Relaxed structures: P-62m SrAs(10-10) on P4/nmm LaCuOS(001)

2 cells of SrAs(10-10) on 6 of LaCuOS(001), with [1-210] along [100]; the film is strained by −4.0% and −4.7% in the plane and +3.3% along its normal. The learned potential PET-MAD placed the film on the substrate, for up to three pairs of terminations. DFT then relaxed up to 6 Å on each side of the interface, with the rest of the substrate held and the rest of the film rigid, and the same atoms of each slab alone.

The interface (48 As, 36 Cu, 36 La, 36 O, 36 S and 48 Sr atoms), relaxed in r2SCAN+rVV10:
240
Lattice="7.929 0 0 0 11.8935 0 0 0 67.2" pbc="T T F"
Cu 3.958 3.955 6.817
Cu 7.923 3.955 6.817
Cu 3.958 7.919 6.817
Cu 7.923 7.919 6.817
Cu 3.958 11.884 6.817
Cu 7.923 11.884 6.817
S 0.002 1.972 7.602
S 3.966 1.972 7.602
S 0.002 5.936 7.602
S 3.966 5.936 7.602
S 0.002 9.901 7.602
S 3.966 9.901 7.602
La 1.985 0.001 9.354
La 5.949 0.001 9.354
La 1.985 3.966 9.354
La 5.949 3.966 9.354
La 1.985 7.93 9.354
La 5.949 7.93 9.354
O 0.003 0 10.593
O 3.967 0 10.593
O 1.984 1.983 10.611
O 5.948 1.983 10.611
O 0.003 3.965 10.593
O 3.967 3.965 10.593
O 1.984 5.948 10.611
O 5.948 5.948 10.611
O 0.003 7.929 10.593
O 3.967 7.929 10.593
O 1.984 9.912 10.611
O 5.948 9.912 10.611
La 0.002 1.982 11.872
La 3.966 1.982 11.872
La 0.002 5.947 11.872
La 3.966 5.947 11.872
La 0.002 9.911 11.872
La 3.966 9.911 11.872
S 1.982 0 13.465
S 5.947 0 13.465
S 1.982 3.965 13.465
S 5.947 3.965 13.465
S 1.982 7.929 13.465
S 5.947 7.929 13.465
Cu 0 0 14.813
Cu 3.965 0 14.813
Cu 1.982 1.982 14.813
Cu 5.947 1.982 14.813
Cu 0 3.965 14.813
Cu 3.965 3.965 14.813
Cu 1.982 5.947 14.813
Cu 5.947 5.947 14.813
Cu 0 7.929 14.813
Cu 3.965 7.929 14.813
Cu 1.982 9.911 14.813
Cu 5.947 9.911 14.813
S 0 1.982 16.161
S 3.965 1.982 16.161
S 0 5.947 16.161
S 3.965 5.947 16.161
S 0 9.911 16.161
S 3.965 9.911 16.161
La 1.982 0 17.779
La 5.947 0 17.779
La 1.982 3.965 17.779
La 5.947 3.965 17.779
La 1.982 7.929 17.779
La 5.947 7.929 17.779
O 0 0 19.045
O 3.965 0 19.045
O 1.982 1.982 19.045
O 5.947 1.982 19.045
O 0 3.965 19.045
O 3.965 3.965 19.045
O 1.982 5.947 19.045
O 5.947 5.947 19.045
O 0 7.929 19.045
O 3.965 7.929 19.045
O 1.982 9.911 19.045
O 5.947 9.911 19.045
La 0 1.982 20.311
La 3.965 1.982 20.311
La 0 5.947 20.311
La 3.965 5.947 20.311
La 0 9.911 20.311
La 3.965 9.911 20.311
S 1.982 0 21.929
S 5.947 0 21.929
S 1.982 3.965 21.929
S 5.947 3.965 21.929
S 1.982 7.929 21.929
S 5.947 7.929 21.929
Cu 0 0 23.277
Cu 3.965 0 23.277
Cu 1.982 1.982 23.277
Cu 5.947 1.982 23.277
Cu 0 3.965 23.277
Cu 3.965 3.965 23.277
Cu 1.982 5.947 23.277
Cu 5.947 5.947 23.277
Cu 0 7.929 23.277
Cu 3.965 7.929 23.277
Cu 1.982 9.911 23.277
Cu 5.947 9.911 23.277
S 0 1.982 24.625
S 3.965 1.982 24.625
S 0 5.947 24.625
S 3.965 5.947 24.625
S 0 9.911 24.625
S 3.965 9.911 24.625
La 1.976 0.015 26.23
La 5.961 0.033 26.221
La 1.962 7.898 26.234
La 5.957 7.921 26.237
La 1.977 3.967 26.259
La 5.953 3.963 26.262
O 5.963 9.934 27.445
O 0.008 0.008 27.498
O 3.971 0.028 27.488
O 1.99 1.988 27.522
O 5.947 1.996 27.531
O 0.009 3.97 27.525
O 3.955 3.97 27.525
O 5.944 5.95 27.514
O 0.002 7.914 27.527
O 3.947 7.904 27.491
O 1.963 9.89 27.46
O 1.975 5.934 27.579
La 3.963 9.925 28.649
La 0.016 1.978 28.799
La 3.964 2.003 28.806
La 3.978 5.927 28.787
La 7.911 5.939 28.819
La 7.923 9.922 28.775
S 6.003 4.073 30.344
S 5.911 8.11 30.283
S 1.976 11.645 30.402
S 6.181 0.14 30.61
S 1.843 3.601 30.702
S 1.707 7.727 30.879
Cu 3.983 0.198 31.409
Cu 5.424 10.041 31.375
Cu 3.989 7.657 31.496
Cu 2.621 9.703 31.5
Cu 5.101 5.228 31.967
Cu 3.217 2.631 32.194
Sr 6.618 2.475 32.781
Sr 1.659 5.406 33.046
Sr 7.017 8.191 33.051
As 4.131 10.154 33.332
Sr 1.308 11.633 33.344
As 4.077 0.921 33.646
As 4.372 6.701 33.612
As 4.238 4.048 33.831
As 0.264 3.76 35.576
As 0.141 1.282 35.726
As 0.347 7.162 35.705
As 0.25 9.671 35.654
Sr 3.077 8.434 35.798
Sr 5.645 11.4 35.788
Sr 5.772 5.44 35.93
Sr 2.954 2.489 35.988
Sr 1.446 5.445 38.096
Sr 1.446 11.392 38.096
As 4.211 0.772 38.244
As 4.246 4.192 38.24
As 4.211 6.718 38.244
As 4.246 10.139 38.24
Sr 6.827 2.475 38.376
Sr 6.827 8.422 38.376
Sr 2.862 2.474 40.57
Sr 2.862 8.421 40.57
As 0.246 0.772 40.701
As 0.28 4.194 40.703
As 0.246 6.719 40.701
As 0.28 10.14 40.703
Sr 5.41 5.447 40.847
Sr 5.41 11.394 40.847
As 4.216 1.246 43.169
Sr 7.055 2.485 43.17
As 4.196 3.712 43.169
Sr 1.675 5.464 43.169
As 4.216 7.193 43.169
Sr 7.055 8.432 43.17
As 4.196 9.659 43.169
Sr 1.675 11.411 43.169
Sr 5.41 5.445 45.489
Sr 5.41 11.392 45.489
As 0.247 0.772 45.638
As 0.281 4.192 45.634
As 0.247 6.718 45.638
As 0.281 10.139 45.634
Sr 2.862 2.475 45.77
Sr 2.862 8.422 45.77
Sr 6.826 2.474 47.964
Sr 6.826 8.421 47.964
As 4.21 0.772 48.095
As 4.245 4.194 48.097
As 4.21 6.719 48.095
As 4.245 10.14 48.097
Sr 1.445 5.447 48.24
Sr 1.445 11.394 48.24
As 0.251 1.246 50.563
Sr 3.09 2.485 50.564
As 0.231 3.712 50.562
Sr 5.639 5.464 50.562
As 0.251 7.193 50.563
Sr 3.09 8.432 50.564
As 0.231 9.659 50.562
Sr 5.639 11.411 50.562
Sr 1.446 5.445 52.883
Sr 1.446 11.392 52.883
As 4.211 0.772 53.032
As 4.246 4.192 53.028
As 4.211 6.718 53.032
As 4.246 10.139 53.028
Sr 6.827 2.475 53.163
Sr 6.827 8.422 53.163
Sr 2.862 2.474 55.358
Sr 2.862 8.421 55.358
As 0.246 0.772 55.489
As 0.28 4.194 55.491
As 0.246 6.719 55.489
As 0.28 10.14 55.491
Sr 5.41 5.447 55.634
Sr 5.41 11.394 55.634
Sr 1.68 5.457 57.908
Sr 1.68 11.404 57.908
As 4.218 1.24 58.017
Sr 7.079 2.482 57.951
As 4.222 3.72 58.021
As 4.218 7.186 58.017
Sr 7.079 8.428 57.951
As 4.222 9.666 58.021
Sr 5.563 5.455 60.228
Sr 5.563 11.402 60.228
As 0.279 0.75 60.365
As 0.284 4.216 60.357
As 0.279 6.697 60.365
As 0.284 10.163 60.357
Sr 2.649 2.481 60.459
Sr 2.649 8.427 60.459

The strained slab of P-62m SrAs(10-10) alone (48 As and 48 Sr atoms), relaxed in r2SCAN+rVV10:
96
Lattice="7.929 0 0 0 11.8935 0 0 0 40.32" pbc="T T F"
As 4.248 0.765 6.619
Sr 6.61 2.478 6.582
As 4.25 4.194 6.626
As 4.248 6.711 6.619
Sr 6.61 8.425 6.583
As 4.251 10.141 6.625
Sr 1.628 5.45 6.841
Sr 1.628 11.397 6.841
As 0.262 1.234 9.021
As 0.262 3.719 9.019
As 0.263 7.18 9.022
As 0.262 9.666 9.019
Sr 3.133 2.478 9.056
Sr 5.631 5.454 9.082
Sr 3.133 8.425 9.056
Sr 5.63 11.401 9.082
Sr 1.453 5.442 11.39
Sr 1.453 11.389 11.39
As 4.218 0.768 11.539
As 4.253 4.189 11.535
As 4.218 6.715 11.539
As 4.253 10.136 11.535
Sr 6.834 2.472 11.67
Sr 6.834 8.419 11.67
Sr 2.869 2.471 13.865
Sr 2.869 8.417 13.865
As 0.253 0.769 13.996
As 0.287 4.19 13.998
As 0.253 6.716 13.996
As 0.287 10.137 13.998
Sr 5.417 5.444 14.141
Sr 5.417 11.391 14.141
As 4.223 1.243 16.463
Sr 7.062 2.482 16.465
As 4.203 3.709 16.463
Sr 1.682 5.461 16.463
As 4.223 7.19 16.463
Sr 7.062 8.429 16.465
As 4.203 9.656 16.463
Sr 1.682 11.408 16.463
Sr 5.417 5.442 18.784
Sr 5.417 11.389 18.784
As 0.254 0.768 18.932
As 0.288 4.189 18.929
As 0.254 6.715 18.932
As 0.288 10.136 18.929
Sr 2.869 2.472 19.064
Sr 2.869 8.419 19.064
Sr 6.833 2.471 21.259
Sr 6.833 8.417 21.259
As 4.217 0.769 21.389
As 4.252 4.19 21.392
As 4.217 6.716 21.389
As 4.252 10.137 21.392
Sr 1.452 5.444 21.535
Sr 1.452 11.391 21.535
As 0.258 1.243 23.857
Sr 3.097 2.482 23.859
As 0.239 3.709 23.857
Sr 5.647 5.461 23.857
As 0.258 7.19 23.857
Sr 3.097 8.429 23.859
As 0.239 9.656 23.857
Sr 5.647 11.408 23.857
Sr 1.453 5.442 26.178
Sr 1.453 11.389 26.178
As 4.218 0.768 26.326
As 4.253 4.189 26.322
As 4.218 6.715 26.326
As 4.253 10.136 26.322
Sr 6.834 2.472 26.458
Sr 6.834 8.419 26.458
Sr 2.869 2.471 28.652
Sr 2.869 8.417 28.652
As 0.253 0.769 28.783
As 0.287 4.19 28.785
As 0.253 6.716 28.783
As 0.287 10.137 28.785
Sr 5.417 5.444 28.929
Sr 5.417 11.391 28.929
Sr 7.086 2.478 31.246
Sr 1.687 5.454 31.203
Sr 7.086 8.425 31.246
Sr 1.687 11.401 31.203
As 4.225 1.236 31.311
As 4.229 3.716 31.316
As 4.225 7.183 31.311
As 4.229 9.663 31.316
Sr 5.57 5.452 33.523
Sr 5.57 11.399 33.523
As 0.286 0.747 33.659
As 0.291 4.213 33.651
As 0.286 6.694 33.659
As 0.291 10.16 33.651
Sr 2.657 2.477 33.754
Sr 2.657 8.424 33.754
